Relaxed structures from a DFT study of Mo on Ni's site in Ni (Fm-3m)

They can include metastable forms and reference structures, such as a clean host or a free molecule. Learned potentials proposed many of the starting structures, and made any amorphous part.

A periodic cell (MoNi107, net moment 67 μB), relaxed in RPBE:
108
Lattice="0 -10.6589 0 -10.6589 0 0 0 0 -10.6589" pbc="T T T"
Ni -7.097 -8.882 -8.882
Ni -3.562 -8.882 -8.882
Mo 0 -8.882 -8.882
Ni -8.869 -7.093 -8.882
Ni -5.329 -7.103 -8.882
Ni -1.79 -7.093 -8.882
Ni -7.089 -5.312 -8.882
Ni -3.57 -5.312 -8.882
Ni 0 -5.32 -8.882
Ni -8.879 -3.553 -8.882
Ni -5.329 -3.553 -8.882
Ni -1.78 -3.553 -8.882
Ni -7.089 -1.794 -8.882
Ni -3.57 -1.794 -8.882
Ni 0 -1.786 -8.882
Ni -8.869 -0.013 -8.882
Ni -5.329 -0.003 -8.882
Ni -1.79 -0.013 -8.882
Ni -8.869 -8.882 -7.093
Ni -5.329 -8.882 -7.103
Ni -1.79 -8.882 -7.093
Ni -7.102 -7.103 -7.103
Ni -3.557 -7.103 -7.103
Ni 0 -7.093 -7.093
Ni -8.879 -5.325 -7.103
Ni -5.329 -5.329 -7.102
Ni -1.78 -5.325 -7.103
Ni -7.105 -3.553 -7.102
Ni -3.553 -3.553 -7.102
Ni 0 -3.553 -7.103
Ni -8.879 -1.781 -7.103
Ni -5.329 -1.777 -7.102
Ni -1.78 -1.781 -7.103
Ni -7.102 -0.003 -7.103
Ni -3.557 -0.003 -7.103
Ni 0 -0.013 -7.093
Ni -7.089 -8.882 -5.312
Ni -3.57 -8.882 -5.312
Ni 0 -8.882 -5.32
Ni -8.879 -7.103 -5.325
Ni -5.329 -7.102 -5.329
Ni -1.78 -7.103 -5.325
Ni -7.104 -5.328 -5.328
Ni -3.555 -5.328 -5.328
Ni 0 -5.312 -5.312
Ni -8.879 -3.553 -5.329
Ni -5.329 -3.553 -5.328
Ni -1.78 -3.553 -5.329
Ni -7.104 -1.778 -5.328
Ni -3.555 -1.778 -5.328
Ni 0 -1.794 -5.312
Ni -8.879 -0.003 -5.325
Ni -5.329 -0.004 -5.329
Ni -1.78 -0.003 -5.325
Ni -8.879 -8.882 -3.553
Ni -5.329 -8.882 -3.553
Ni -1.78 -8.882 -3.553
Ni -7.105 -7.102 -3.553
Ni -3.553 -7.102 -3.553
Ni 0 -7.103 -3.553
Ni -8.879 -5.329 -3.553
Ni -5.329 -5.328 -3.553
Ni -1.78 -5.329 -3.553
Ni -7.104 -3.553 -3.553
Ni -3.555 -3.553 -3.553
Ni 0 -3.553 -3.553
Ni -8.879 -1.777 -3.553
Ni -5.329 -1.778 -3.553
Ni -1.78 -1.777 -3.553
Ni -7.105 -0.004 -3.553
Ni -3.553 -0.004 -3.553
Ni 0 -0.003 -3.553
Ni -7.089 -8.882 -1.794
Ni -3.57 -8.882 -1.794
Ni 0 -8.882 -1.786
Ni -8.879 -7.103 -1.781
Ni -5.329 -7.102 -1.777
Ni -1.78 -7.103 -1.781
Ni -7.104 -5.328 -1.778
Ni -3.555 -5.328 -1.778
Ni 0 -5.312 -1.794
Ni -8.879 -3.553 -1.777
Ni -5.329 -3.553 -1.778
Ni -1.78 -3.553 -1.777
Ni -7.104 -1.778 -1.778
Ni -3.555 -1.778 -1.778
Ni 0 -1.794 -1.794
Ni -8.879 -0.003 -1.781
Ni -5.329 -0.004 -1.777
Ni -1.78 -0.003 -1.781
Ni -8.869 -8.882 -0.013
Ni -5.329 -8.882 -0.003
Ni -1.79 -8.882 -0.013
Ni -7.102 -7.103 -0.003
Ni -3.557 -7.103 -0.003
Ni 0 -7.093 -0.013
Ni -8.879 -5.325 -0.003
Ni -5.329 -5.329 -0.004
Ni -1.78 -5.325 -0.003
Ni -7.105 -3.553 -0.004
Ni -3.553 -3.553 -0.004
Ni 0 -3.553 -0.003
Ni -8.879 -1.781 -0.003
Ni -5.329 -1.777 -0.004
Ni -1.78 -1.781 -0.003
Ni -7.102 -0.003 -0.003
Ni -3.557 -0.003 -0.003
Ni 0 -0.013 -0.013
